Relaxed point defects in MgZr4O9 (C2/m)

Each is one defect in a periodic cell, named by the atoms that it adds and removes. Nearby atoms may have rearranged, and its site needn't be the most stable one. Unless it was free, the lattice is the bulk crystal's, which may come from another functional.

O in place of one Zr atom (Mg8O73Zr31, charge -2), loosely relaxed in r2SCAN:
112
Lattice="-0.1348 -6.8468 5.9769 0.1348 -6.8468 -5.9769 16.1431 -5.1351 -0.0255" pbc="T T T"
Zr 9.602 -10.256 -5.296
O 5.419 -8.567 -5.002
O 12.674 -10.257 -4.912
Zr 3.327 -8.568 -4.894
O 15.777 -12.107 -4.178
Zr 13.718 -11.952 -4.184
O 4.03 -10.287 -3.6
Zr 6.126 -10.275 -3.608
O 4.033 -6.868 -3.597
Zr 6.122 -6.852 -3.603
O 2.037 -8.581 -3.255
O 2.047 -5.166 -3.285
O 9.226 -6.813 -3.206
O 9.279 -10.249 -3.142
Mg 16.204 -13.71 -3.013
Mg 0.068 -5.156 -3.011
O 6.973 -11.985 -2.866
O 6.957 -8.563 -2.863
O 14.252 -10.297 -2.781
O 14.271 -13.69 -2.612
O 12.164 -8.751 -2.511
Zr 10.128 -11.97 -2.413
O 12.214 -11.956 -2.404
Zr 10.151 -8.493 -2.391
Zr 2.584 -10.289 -1.9
Zr 2.581 -6.86 -1.904
Zr 2.632 -3.448 -1.925
O 0.569 -10.312 -1.768
O 0.637 -3.466 -1.802
O 0.582 -6.837 -1.737
O 5.786 -13.701 -1.455
O 5.787 -10.277 -1.44
O 5.802 -6.85 -1.432
Zr 12.864 -10.227 -1.209
Zr 12.931 -13.646 -1.057
O 3.432 -12.004 -1.08
O 3.429 -8.568 -1.064
O 14.296 -7.177 -1.053
O 10.641 -6.841 -1.082
O 3.428 -5.157 -1.05
O 10.829 -13.67 -0.967
O 10.781 -10.3 -0.976
O 8.735 -15.385 -0.738
Zr 6.654 -11.99 -0.704
O 8.726 -11.988 -0.731
Zr 6.667 -8.566 -0.701
O 8.719 -8.621 -0.73
Zr 6.679 -5.131 -0.698
O 8.724 -5.07 -0.734
O 14.208 -8.591 -0.518
O 13.924 -15.366 -0.362
O 13.997 -11.927 -0.388
Mg 15.902 -15.535 -0.104
Mg 16.024 -12.013 -0.017
Mg 0.076 -3.363 0.002
Mg 0.014 -0.023 0.005
O 2.14 -10.295 0.346
O 2.121 -13.712 0.356
O 2.098 -6.863 0.377
O 2.11 -3.429 0.367
Zr 9.503 -6.847 0.607
O 7.317 -13.694 0.689
Zr 9.431 -13.671 0.664
O 7.329 -10.295 0.712
Zr 9.439 -10.274 0.683
O 7.37 -6.85 0.693
O 7.343 -3.4 0.713
O 12.778 -10.116 0.929
O 5.281 -11.997 0.968
O 5.295 -8.563 0.973
O 5.3 -5.139 0.975
Zr 3.186 -11.997 1.056
Zr 3.189 -8.577 1.052
O 12.759 -6.777 1.136
Zr 3.188 -5.154 1.076
O 12.788 -13.635 1.154
O 10.3 -15.364 1.392
O 10.358 -11.975 1.384
O 10.313 -8.564 1.401
O 10.278 -5.139 1.409
O 15.526 -15.421 1.726
O 15.556 -8.514 1.736
O 15.475 -12.07 1.796
Zr 13.435 -15.464 1.894
Zr 13.433 -11.809 1.879
Zr 13.502 -8.413 1.931
O 3.905 -10.288 2.366
Zr 5.993 -10.277 2.37
O 3.907 -6.851 2.361
Zr 6.008 -6.851 2.356
O 1.926 -8.584 2.688
O 1.883 -5.144 2.688
O 9.137 -10.284 2.829
Mg -0.031 -8.62 2.938
O 9.147 -6.853 2.863
Mg 16.051 -10.286 2.956
O 6.81 -11.984 3.114
O 6.835 -8.566 3.11
O 14.106 -10.206 3.215
O 14.215 -13.955 3.486
O 12.088 -11.777 3.473
Zr 10.063 -12.013 3.603
Zr 9.995 -8.568 3.572
O 12.074 -8.516 3.573
Zr 2.476 -6.873 4.051
O 0.484 -6.891 4.181
O 5.65 -10.27 4.542
Zr 12.793 -10.307 4.872
O 3.297 -8.578 4.92
O 10.647 -10.25 4.987
Zr 6.531 -8.56 5.276
O 14.187 -11.434 5.743

O in place of one Zr atom (Mg8O73Zr31, charge -4), loosely relaxed in r2SCAN:
112
Lattice="-0.1348 -6.8468 5.9769 0.1348 -6.8468 -5.9769 16.1431 -5.1351 -0.0255" pbc="T T T"
Zr 9.599 -10.255 -5.274
O 5.418 -8.559 -5.005
O 12.66 -10.351 -4.913
Zr 3.296 -8.561 -4.908
O 10.454 -8.534 -4.548
O 15.707 -12.204 -4.273
Zr 13.697 -12.022 -4.115
O 4.048 -10.254 -3.585
Zr 6.109 -10.268 -3.597
O 4.041 -6.867 -3.581
Zr 6.096 -6.852 -3.588
O 2.048 -5.185 -3.334
O 2.015 -8.562 -3.245
O 9.237 -6.848 -3.155
O 9.276 -10.238 -3.119
Mg 0.074 -5.117 -3.076
Mg 16.169 -13.695 -2.995
O 6.978 -11.974 -2.855
O 6.945 -8.56 -2.858
O 14.253 -10.369 -2.796
O 14.2 -13.696 -2.588
Zr 10.099 -11.963 -2.394
O 12.168 -11.97 -2.423
O 12.226 -8.754 -2.407
Zr 10.204 -8.514 -2.342
Zr 2.549 -10.278 -1.889
Zr 2.549 -6.842 -1.886
O 0.685 -3.466 -1.895
Zr 2.64 -3.422 -1.945
O 0.542 -10.344 -1.72
O 0.543 -6.782 -1.718
O 5.817 -13.695 -1.437
O 5.813 -10.275 -1.42
O 5.82 -6.848 -1.417
Zr 12.827 -13.695 -1.059
O 3.472 -11.993 -1.117
Zr 12.922 -10.281 -1.122
O 3.462 -8.56 -1.115
O 3.475 -5.126 -1.117
O 10.762 -13.695 -0.955
O 10.756 -10.307 -0.961
O 10.645 -6.845 -1.043
O 14.82 -6.846 -0.979
O 8.721 -15.393 -0.702
Zr 6.66 -11.985 -0.685
O 8.723 -12 -0.702
Zr 6.68 -8.565 -0.696
O 8.725 -8.616 -0.725
Zr 6.677 -5.129 -0.691
O 8.722 -5.075 -0.723
O 13.735 -15.315 -0.315
O 13.736 -12.077 -0.315
O 14.646 -17.671 -0.232
Mg 15.612 -15.902 -0.207
Mg 15.614 -11.493 -0.206
O 14.654 -9.725 -0.243
Mg 15.938 -8.353 -0.234
Mg 15.943 -5.343 -0.232
O 2.172 -13.716 0.323
O 2.282 -10.288 0.326
O 2.285 -6.829 0.329
O 2.175 -3.405 0.322
Zr 9.479 -6.847 0.625
O 7.321 -13.701 0.724
Zr 9.413 -13.696 0.714
O 7.354 -10.294 0.727
Zr 9.47 -10.287 0.702
O 7.369 -6.843 0.701
O 7.348 -3.399 0.733
Zr 3.192 -12.005 1.031
O 5.303 -12.004 0.97
Zr 3.225 -8.559 1.012
O 5.333 -8.56 0.974
Zr 3.204 -5.114 1.032
O 5.322 -5.115 0.972
O 12.532 -10.188 1.064
O 12.816 -6.847 1.066
O 12.685 -13.694 1.321
O 10.318 -12.008 1.43
O 10.25 -8.55 1.429
O 10.249 -5.146 1.428
O 15.476 -15.426 1.664
O 15.477 -11.963 1.666
O 15.568 -8.335 1.701
Zr 13.426 -15.504 1.933
Zr 13.426 -11.885 1.934
Zr 13.558 -8.516 1.871
O 3.948 -10.29 2.377
Zr 6.002 -10.274 2.378
O 3.96 -6.826 2.376
Zr 6.019 -6.844 2.373
O 1.962 -8.556 2.633
O 1.917 -5.088 2.638
Mg -0.008 -8.559 2.798
O 9.134 -10.304 2.856
O 9.115 -6.848 2.883
Mg -0.059 -5.157 2.9
O 6.812 -11.988 3.122
O 6.845 -8.562 3.124
O 14.119 -10.174 3.187
O 14.328 -13.692 3.532
Zr 10.066 -12.027 3.636
O 12.089 -11.787 3.568
Zr 9.961 -8.58 3.584
O 12.031 -8.574 3.555
Zr 2.507 -6.851 4.029
O 0.552 -6.801 4.084
O 5.679 -10.267 4.552
Zr 12.782 -10.264 4.855
O 3.338 -8.558 4.884
O 10.617 -10.236 5.015
Zr 6.52 -8.559 5.298

O in place of one Zr atom (Mg8O73Zr31, charge -6), loosely relaxed in r2SCAN:
112
Lattice="-0.1348 -6.8468 5.9769 0.1348 -6.8468 -5.9769 16.1431 -5.1351 -0.0255" pbc="T T T"
Zr 9.588 -10.262 -5.319
O 12.743 -10.477 -5.065
O 5.421 -8.554 -4.988
Zr 3.304 -8.556 -4.872
O 10.428 -8.571 -4.587
Zr 13.775 -12.142 -4.29
O 15.867 -11.929 -4.103
O 4.057 -10.261 -3.562
Zr 6.125 -10.267 -3.586
Zr 6.115 -6.85 -3.589
O 4.05 -6.848 -3.56
O 2.063 -5.105 -3.266
O 9.219 -10.238 -3.151
O 2.032 -8.545 -3.213
O 9.245 -6.852 -3.197
Mg 16.182 -13.715 -3.093
Mg 16.17 -10.225 -3.092
O 14.191 -10.329 -2.853
O 6.948 -8.555 -2.852
O 6.975 -11.97 -2.847
O 14.25 -13.703 -2.711
O 12.176 -8.747 -2.492
Zr 10.101 -11.969 -2.436
O 12.15 -11.976 -2.428
Zr 10.182 -8.531 -2.391
Zr 2.586 -3.4 -1.918
Zr 2.57 -10.289 -1.836
Zr 2.557 -6.815 -1.832
O 0.62 -3.31 -1.809
O 0.616 -10.356 -1.629
O 0.61 -6.672 -1.601
O 5.839 -13.694 -1.425
O 5.818 -10.271 -1.415
O 5.818 -6.85 -1.411
Zr 12.812 -13.701 -1.158
Zr 12.895 -10.286 -1.201
O 10.71 -13.695 -1.058
O 3.466 -12.028 -1.067
O 3.471 -8.553 -1.087
O 10.651 -6.852 -1.089
O 3.466 -5.086 -1.064
O 10.711 -10.304 -1.035
O 8.709 -15.401 -0.725
Zr 6.67 -11.985 -0.676
O 8.711 -12.006 -0.726
Zr 6.702 -8.557 -0.684
O 8.724 -8.609 -0.742
Zr 6.693 -5.142 -0.677
O 8.718 -5.086 -0.739
O 14.754 -17.709 -0.437
O 13.796 -15.297 -0.354
O 13.788 -12.078 -0.37
O 14.619 -9.581 -0.293
Mg 15.622 -15.95 -0.204
Mg 15.582 -11.359 -0.197
Mg 16.016 -8.297 -0.04
Mg 16.033 -5.352 -0.032
O 2.166 -13.715 0.372
O 2.352 -10.286 0.368
O 2.363 -6.829 0.375
O 14.73 -6.823 0.368
O 2.172 -3.395 0.372
Zr 9.594 -6.85 0.621
O 7.342 -13.705 0.726
Zr 9.479 -13.701 0.673
O 7.351 -10.295 0.718
Zr 9.475 -10.294 0.665
O 7.396 -6.841 0.696
O 7.332 -3.404 0.728
O 12.497 -10.127 0.915
O 12.403 -13.7 1.002
O 5.312 -12.001 0.987
Zr 3.26 -8.559 1.05
O 5.364 -8.559 0.987
O 5.327 -5.126 0.99
Zr 3.203 -11.998 1.082
Zr 3.211 -5.115 1.085
O 12.381 -6.883 1.293
O 10.291 -11.99 1.401
O 10.2 -8.592 1.424
O 10.218 -5.109 1.415
O 15.55 -15.488 1.643
O 15.539 -11.901 1.634
Zr 13.649 -8.481 1.62
Zr 13.458 -15.38 1.88
Zr 13.441 -12.025 1.868
O 15.754 -8.615 1.859
O 3.978 -10.274 2.428
Zr 6.023 -10.277 2.395
O 3.991 -6.845 2.423
Zr 6.052 -6.847 2.374
O 1.959 -8.566 2.635
O 1.929 -5.16 2.714
Mg 16.057 -13.692 2.752
O 9.092 -10.318 2.839
O 9.097 -6.853 2.838
O 14.092 -13.7 2.904
Mg 16.027 -10.322 2.894
O 14.036 -10.193 3.041
O 6.818 -11.999 3.132
O 6.847 -8.564 3.137
O 12.062 -11.805 3.498
Zr 10.065 -12.019 3.603
Zr 9.976 -8.587 3.555
O 12.015 -8.584 3.572
Zr 2.464 -6.873 4.051
O 0.507 -6.994 4.157
O 5.703 -10.274 4.562
Zr 12.819 -10.262 4.772
O 3.338 -8.558 4.915
O 10.597 -10.255 4.967
Zr 6.529 -8.558 5.305

O in place of one Zr atom (Mg8O73Zr31, charge +1, atomic moments summing to 0.9 μB), loosely relaxed in r2SCAN:
112
Lattice="-0.1348 -6.8468 5.9769 0.1348 -6.8468 -5.9769 16.1431 -5.1351 -0.0255" pbc="T T T"
Mg 0.184 -6.868 -5.904
Zr 9.628 -10.282 -5.292
O 5.547 -8.621 -5.034
Zr 3.497 -8.446 -4.975
O 12.866 -10.284 -4.898
O 10.498 -8.561 -4.565
Zr 13.705 -12.001 -4.055
O 15.752 -12.045 -4.123
O 1.805 -9.097 -3.814
O 4.123 -6.835 -3.836
Zr 6.172 -10.26 -3.614
O 4.04 -10.232 -3.619
Zr 6.175 -6.83 -3.626
O 1.991 -4.908 -3.506
Mg 16.12 -13.917 -3.093
O 9.307 -10.277 -3.135
O 9.308 -6.854 -3.142
Mg 0.1 -5.021 -3.072
O 7.025 -8.554 -2.863
O 7.015 -11.963 -2.849
O 14.231 -13.732 -2.707
O 14.307 -10.268 -2.714
Zr 10.165 -11.986 -2.389
O 12.28 -11.985 -2.373
Zr 10.163 -8.566 -2.396
O 12.26 -8.579 -2.396
Zr 2.628 -3.504 -2.113
Zr 2.601 -10.409 -1.972
O 2.233 -7.113 -2.025
O 0.58 -10.305 -1.78
O 0.85 -7.149 -1.799
O 0.62 -3.476 -1.684
O 2.859 -8.161 -1.482
O 5.811 -6.829 -1.468
O 5.851 -13.695 -1.43
O 5.76 -10.233 -1.447
Zr 12.964 -13.692 -1.077
O 3.46 -12.023 -1.082
Zr 12.974 -10.295 -1.103
Zr 12.932 -6.846 -1.069
O 10.858 -13.68 -0.997
O 10.865 -10.279 -1.003
O 10.847 -6.861 -0.997
O 8.802 -15.411 -0.73
Zr 6.703 -11.959 -0.706
O 8.794 -11.967 -0.725
O 8.809 -8.552 -0.727
Zr 6.707 -8.533 -0.717
O 8.794 -5.154 -0.727
Zr 6.704 -5.138 -0.703
O 3.195 -4.707 -0.692
O 14.036 -15.42 -0.362
O 14.185 -11.995 -0.424
O 13.976 -8.561 -0.379
O 14.077 -5.151 -0.316
Mg 16.043 -15.363 -0.066
Mg 15.951 -8.517 -0.022
Mg 0.115 -6.836 0.074
O 2.34 -10.101 0.172
O 2.119 -13.67 0.331
O 2.054 -6.835 0.591
O 7.406 -13.683 0.692
Zr 9.493 -13.69 0.68
Zr 9.501 -10.265 0.669
O 7.401 -10.223 0.676
O 7.395 -6.856 0.694
Zr 9.491 -6.856 0.679
O 7.411 -3.452 0.699
O 5.243 -8.483 0.87
O 1.714 -3.017 0.888
O 12.738 -13.682 1.037
O 5.385 -11.91 0.957
O 12.715 -10.343 1.018
O 5.342 -5.162 1.001
Zr 3.263 -11.97 1.051
Zr 3.162 -8.463 1.122
O 12.704 -6.843 1.064
Zr 3.242 -5.174 1.185
O 10.352 -11.981 1.424
O 10.399 -8.563 1.421
O 10.357 -5.145 1.427
O 15.585 -15.343 1.753
O 15.567 -12.003 1.802
O 15.41 -8.699 1.775
Zr 13.533 -15.398 1.913
Zr 13.558 -12.001 1.933
Zr 13.411 -8.608 1.911
Zr 6.051 -10.277 2.342
O 3.962 -10.24 2.338
O 3.928 -6.836 2.449
Zr 6.031 -6.827 2.368
O 1.905 -8.56 2.721
O 9.167 -10.264 2.833
O 9.167 -6.854 2.84
O 1.871 -5.133 2.785
Mg 16.066 -13.692 3.004
Mg 16.019 -10.328 2.991
O 6.903 -11.974 3.101
O 6.873 -8.549 3.069
O 14.105 -13.713 3.285
O 14.061 -10.318 3.295
Zr 10.013 -11.986 3.585
O 12.114 -12.006 3.618
Zr 10.016 -8.562 3.59
O 12.103 -8.575 3.632
Zr 2.441 -6.905 4.113
O 0.427 -6.892 4.233
O 5.721 -10.276 4.514
Zr 12.804 -10.299 4.929
O 10.71 -10.29 4.988
O 3.26 -8.626 4.951
Zr 6.596 -8.565 5.247

O in place of one Zr atom (Mg8O73Zr31, charge -1, atomic moments summing to 0.9 μB), loosely relaxed in r2SCAN:
112
Lattice="-0.1348 -6.8468 5.9769 0.1348 -6.8468 -5.9769 16.1431 -5.1351 -0.0255" pbc="T T T"
Zr 9.604 -10.263 -5.297
O 5.425 -8.568 -4.993
O 12.667 -10.295 -4.933
Zr 3.346 -8.563 -4.882
O 15.786 -12.134 -4.17
Zr 13.741 -11.964 -4.185
O 4.032 -10.293 -3.593
Zr 6.135 -10.281 -3.603
O 4.026 -6.863 -3.592
Zr 6.126 -6.854 -3.6
O 2.028 -8.589 -3.259
O 2.031 -5.145 -3.278
O 9.281 -10.25 -3.15
O 9.235 -6.814 -3.21
Mg 16.2 -13.719 -2.998
Mg 0.068 -5.145 -2.971
O 6.984 -11.991 -2.863
O 6.964 -8.565 -2.86
O 14.254 -10.287 -2.793
O 14.257 -13.691 -2.62
O 12.183 -8.742 -2.516
Zr 10.108 -11.978 -2.42
O 12.215 -11.962 -2.412
Zr 10.147 -8.495 -2.395
Zr 2.57 -10.293 -1.905
Zr 2.575 -6.864 -1.904
Zr 2.639 -3.444 -1.926
O 0.543 -10.319 -1.774
O 0.608 -3.425 -1.769
O 0.572 -6.827 -1.729
O 5.785 -13.706 -1.456
O 5.793 -10.282 -1.439
O 5.801 -6.853 -1.433
Zr 12.839 -10.274 -1.257
O 3.423 -11.999 -1.078
O 3.412 -8.573 -1.062
O 14.047 -7.116 -1.112
O 10.653 -6.851 -1.089
O 10.84 -13.67 -0.969
Zr 12.929 -13.659 -1.043
O 10.782 -10.307 -0.995
O 3.418 -5.165 -1.047
O 8.743 -15.391 -0.733
Zr 6.657 -11.997 -0.701
O 8.733 -11.993 -0.726
Zr 6.671 -8.569 -0.699
O 8.73 -8.623 -0.731
Zr 6.684 -5.135 -0.699
O 8.734 -5.086 -0.737
O 14.181 -8.392 -0.587
O 13.927 -15.378 -0.365
O 13.998 -11.936 -0.396
Mg 15.931 -15.506 -0.071
Mg 0.092 -13.649 0.046
Mg 16.063 -12.027 0.015
Mg 0.206 -3.376 0.071
O 2.105 -10.298 0.346
O 2.13 -13.703 0.362
O 2.081 -6.869 0.384
O 2.153 -3.433 0.372
Zr 9.506 -6.857 0.601
O 7.325 -13.698 0.692
Zr 9.44 -13.674 0.664
O 7.336 -10.296 0.712
Zr 9.441 -10.28 0.684
O 7.373 -6.858 0.69
O 7.35 -3.408 0.709
O 12.823 -10.059 0.856
O 5.279 -11.998 0.97
O 5.294 -8.568 0.975
O 5.304 -5.146 0.98
Zr 3.189 -11.988 1.061
Zr 3.189 -8.581 1.052
O 12.772 -6.765 1.101
Zr 3.203 -5.165 1.085
O 12.807 -13.639 1.176
O 10.324 -15.368 1.389
O 10.391 -11.974 1.38
O 10.332 -8.573 1.401
O 10.277 -5.15 1.41
O 15.511 -8.548 1.705
Zr 13.406 -15.507 1.842
O 15.488 -15.351 1.757
O 15.448 -12.087 1.814
Zr 13.417 -11.77 1.832
Zr 13.466 -8.396 1.965
O 3.901 -10.29 2.367
Zr 5.998 -10.28 2.372
O 3.906 -6.856 2.36
Zr 6.019 -6.857 2.356
O 1.931 -8.593 2.691
O 1.87 -5.154 2.69
O 9.139 -10.294 2.822
Mg -0.015 -8.598 2.939
O 9.146 -6.867 2.86
Mg 16.037 -10.315 2.975
O 6.815 -11.988 3.116
O 6.844 -8.571 3.113
O 14.085 -10.211 3.188
O 14.121 -13.903 3.545
O 12.109 -11.8 3.467
Zr 10.07 -12.017 3.602
Zr 9.984 -8.581 3.574
O 12.072 -8.523 3.583
Zr 2.485 -6.877 4.051
O 0.479 -6.937 4.193
O 5.648 -10.272 4.543
Zr 12.801 -10.324 4.854
O 3.299 -8.576 4.925
O 10.654 -10.268 4.977
Zr 6.535 -8.563 5.278
O 14.242 -11.405 5.746

O in place of one Zr atom (Mg8O73Zr31, charge -3, atomic moments summing to 0.8 μB), loosely relaxed in r2SCAN:
112
Lattice="-0.1348 -6.8468 5.9769 0.1348 -6.8468 -5.9769 16.1431 -5.1351 -0.0255" pbc="T T T"
Zr 9.604 -10.255 -5.303
O 12.645 -10.435 -4.992
O 5.408 -8.558 -5.009
Zr 3.29 -8.561 -4.89
O 10.502 -8.533 -4.578
O 15.721 -12.172 -4.202
Zr 13.718 -12.043 -4.124
O 4.028 -10.257 -3.597
Zr 6.104 -10.268 -3.609
O 4.018 -6.865 -3.593
Zr 6.088 -6.851 -3.601
O 2.015 -5.171 -3.318
O 9.286 -10.227 -3.152
O 2.002 -8.568 -3.238
O 9.247 -6.848 -3.187
Mg 16.169 -13.704 -2.959
Mg 16.184 -10.216 -3.013
O 6.979 -11.972 -2.865
O 14.218 -10.341 -2.867
O 6.939 -8.558 -2.868
O 14.175 -13.694 -2.62
O 12.177 -11.973 -2.464
Zr 10.1 -11.954 -2.422
O 12.248 -8.714 -2.431
Zr 10.206 -8.511 -2.357
O 14.522 -6.846 -1.969
Zr 2.637 -3.412 -1.956
Zr 2.531 -10.281 -1.879
Zr 2.532 -6.841 -1.878
O 0.675 -3.406 -1.888
O 0.523 -10.325 -1.686
O 0.528 -6.812 -1.69
O 5.809 -13.695 -1.447
O 5.798 -10.278 -1.434
O 5.803 -6.847 -1.432
Zr 12.969 -10.251 -1.167
Zr 12.799 -13.692 -1.081
O 3.439 -12.002 -1.099
O 3.443 -8.56 -1.11
O 10.639 -6.844 -1.061
O 3.444 -5.116 -1.098
O 10.762 -13.693 -0.979
O 10.777 -10.301 -0.999
O 8.728 -15.394 -0.713
Zr 6.659 -11.984 -0.695
O 8.731 -11.995 -0.715
Zr 6.669 -8.566 -0.711
O 8.722 -8.62 -0.747
O 15.075 -6.849 -0.719
Zr 6.665 -5.126 -0.704
O 8.717 -5.071 -0.744
O 13.699 -15.327 -0.352
O 13.703 -12.069 -0.345
O 14.778 -9.787 -0.329
O 14.725 -17.639 -0.249
Mg 15.628 -11.585 -0.151
Mg 15.613 -15.829 -0.15
Mg 0.023 -3.37 -0.05
Mg 0.022 -0.062 -0.049
O 2.108 -13.711 0.343
O 2.25 -10.287 0.34
O 2.253 -6.828 0.341
O 2.11 -3.409 0.343
Zr 9.459 -6.847 0.607
O 7.323 -13.7 0.71
Zr 9.418 -13.694 0.695
O 7.352 -10.294 0.708
Zr 9.473 -10.286 0.666
O 7.357 -6.842 0.682
O 7.347 -3.397 0.719
O 12.958 -6.849 0.917
Zr 3.18 -11.997 1.044
O 5.292 -12.004 0.962
O 12.558 -10.094 0.981
Zr 3.217 -8.558 1.009
O 5.324 -8.561 0.97
Zr 3.192 -5.121 1.045
O 5.31 -5.114 0.967
O 12.723 -13.692 1.357
O 10.366 -12.003 1.399
O 10.254 -8.546 1.402
O 10.249 -5.151 1.402
O 15.37 -15.319 1.715
O 15.373 -12.063 1.72
Zr 13.322 -15.582 1.833
Zr 13.328 -11.804 1.842
O 15.565 -8.401 1.774
Zr 13.559 -8.481 1.896
O 3.936 -10.294 2.372
Zr 6.003 -10.274 2.365
O 3.948 -6.82 2.372
Zr 6.017 -6.843 2.366
O 1.956 -8.552 2.629
O 1.885 -5.098 2.653
O 9.136 -10.312 2.819
Mg -0.023 -8.558 2.818
Mg 16.049 -10.314 2.944
O 9.116 -6.846 2.862
O 6.808 -11.989 3.111
O 14.082 -10.207 3.148
O 6.849 -8.562 3.116
O 12.102 -11.826 3.543
O 12.031 -8.571 3.521
Zr 10.059 -12.029 3.619
Zr 9.95 -8.586 3.555
Zr 2.497 -6.857 4.018
O 0.532 -6.843 4.093
O 5.666 -10.262 4.539
Zr 12.804 -10.297 4.821
O 3.308 -8.557 4.909
O 10.627 -10.241 4.971
Zr 6.519 -8.559 5.29

O in place of one Zr atom (Mg8O73Zr31, charge -5, atomic moments summing to 0.9 μB), loosely relaxed in r2SCAN:
112
Lattice="-0.1348 -6.8468 5.9769 0.1348 -6.8468 -5.9769 16.1431 -5.1351 -0.0255" pbc="T T T"
Zr 9.59 -10.263 -5.322
O 12.742 -10.444 -5.026
O 5.413 -8.554 -4.995
Zr 3.3 -8.554 -4.868
O 10.432 -8.565 -4.589
Zr 13.792 -12.075 -4.234
O 15.882 -11.995 -4.091
O 4.046 -10.259 -3.573
Zr 6.118 -10.269 -3.598
O 4.04 -6.851 -3.57
Zr 6.11 -6.851 -3.596
O 2.055 -5.11 -3.269
O 9.236 -10.245 -3.159
O 2.028 -8.548 -3.205
O 9.243 -6.853 -3.204
Mg 16.189 -10.211 -3.07
Mg 16.191 -13.737 -2.989
O 6.973 -11.971 -2.856
O 6.942 -8.559 -2.86
O 14.221 -10.373 -2.82
O 14.236 -13.704 -2.717
O 12.159 -11.994 -2.469
O 12.189 -8.762 -2.486
Zr 10.098 -11.976 -2.447
Zr 10.183 -8.531 -2.395
Zr 2.591 -3.397 -1.927
Zr 2.575 -10.289 -1.838
Zr 2.56 -6.817 -1.835
O 0.613 -3.32 -1.815
O 0.607 -10.34 -1.629
O 0.598 -6.684 -1.611
O 5.829 -13.696 -1.435
O 5.804 -10.277 -1.425
O 5.808 -6.85 -1.423
Zr 12.81 -13.699 -1.157
Zr 12.889 -10.285 -1.178
O 10.719 -13.696 -1.059
O 3.459 -12.033 -1.067
O 3.472 -8.554 -1.089
O 10.637 -6.854 -1.097
O 3.459 -5.08 -1.066
O 10.728 -10.317 -1.03
O 8.715 -8.618 -0.754
O 8.714 -5.078 -0.752
O 8.713 -15.402 -0.732
Zr 6.667 -11.987 -0.685
O 8.713 -12.006 -0.733
Zr 6.685 -8.563 -0.697
Zr 6.68 -5.136 -0.69
O 14.74 -17.725 -0.365
O 13.788 -15.301 -0.364
O 13.781 -12.069 -0.38
O 14.604 -9.533 -0.258
Mg 15.616 -15.94 -0.201
Mg 15.576 -11.358 -0.201
Mg 16.085 -8.333 -0.019
Mg 16.123 -5.279 -0.029
O 2.127 -13.715 0.369
O 2.343 -10.287 0.362
O 2.349 -6.827 0.368
O 14.759 -6.775 0.438
O 2.135 -3.392 0.371
Zr 9.531 -6.853 0.596
O 7.335 -13.705 0.716
Zr 9.461 -13.702 0.667
O 7.348 -10.297 0.711
Zr 9.47 -10.293 0.663
O 7.378 -6.842 0.68
O 7.332 -3.404 0.72
O 12.435 -13.701 1.012
O 5.307 -12.001 0.98
O 12.517 -10.16 0.951
Zr 3.252 -8.557 1.044
O 5.353 -8.561 0.983
O 5.318 -5.124 0.984
Zr 3.201 -11.998 1.078
O 12.503 -6.888 1.139
Zr 3.205 -5.115 1.079
O 10.293 -11.995 1.397
O 10.217 -8.574 1.402
O 10.227 -5.131 1.395
O 15.522 -11.893 1.632
O 15.532 -15.499 1.65
Zr 13.665 -8.547 1.69
Zr 13.45 -15.369 1.888
Zr 13.437 -12.04 1.884
O 15.751 -8.588 1.873
O 3.966 -10.278 2.417
Zr 6.018 -10.276 2.385
O 3.979 -6.842 2.415
Zr 6.042 -6.847 2.37
O 1.953 -8.567 2.636
O 1.924 -5.153 2.713
Mg 16.057 -13.691 2.762
O 9.107 -10.31 2.828
O 9.091 -6.854 2.827
O 14.095 -13.703 2.938
Mg 16.047 -10.336 2.909
O 6.815 -11.997 3.123
O 14.065 -10.184 3.094
O 6.846 -8.564 3.128
O 12.071 -11.798 3.509
Zr 9.974 -8.583 3.542
O 12.027 -8.568 3.53
Zr 10.066 -12.02 3.597
Zr 2.471 -6.873 4.039
O 0.501 -6.976 4.139
O 5.69 -10.27 4.553
Zr 12.812 -10.262 4.796
O 3.322 -8.557 4.922
O 10.612 -10.241 4.968
Zr 6.528 -8.559 5.297
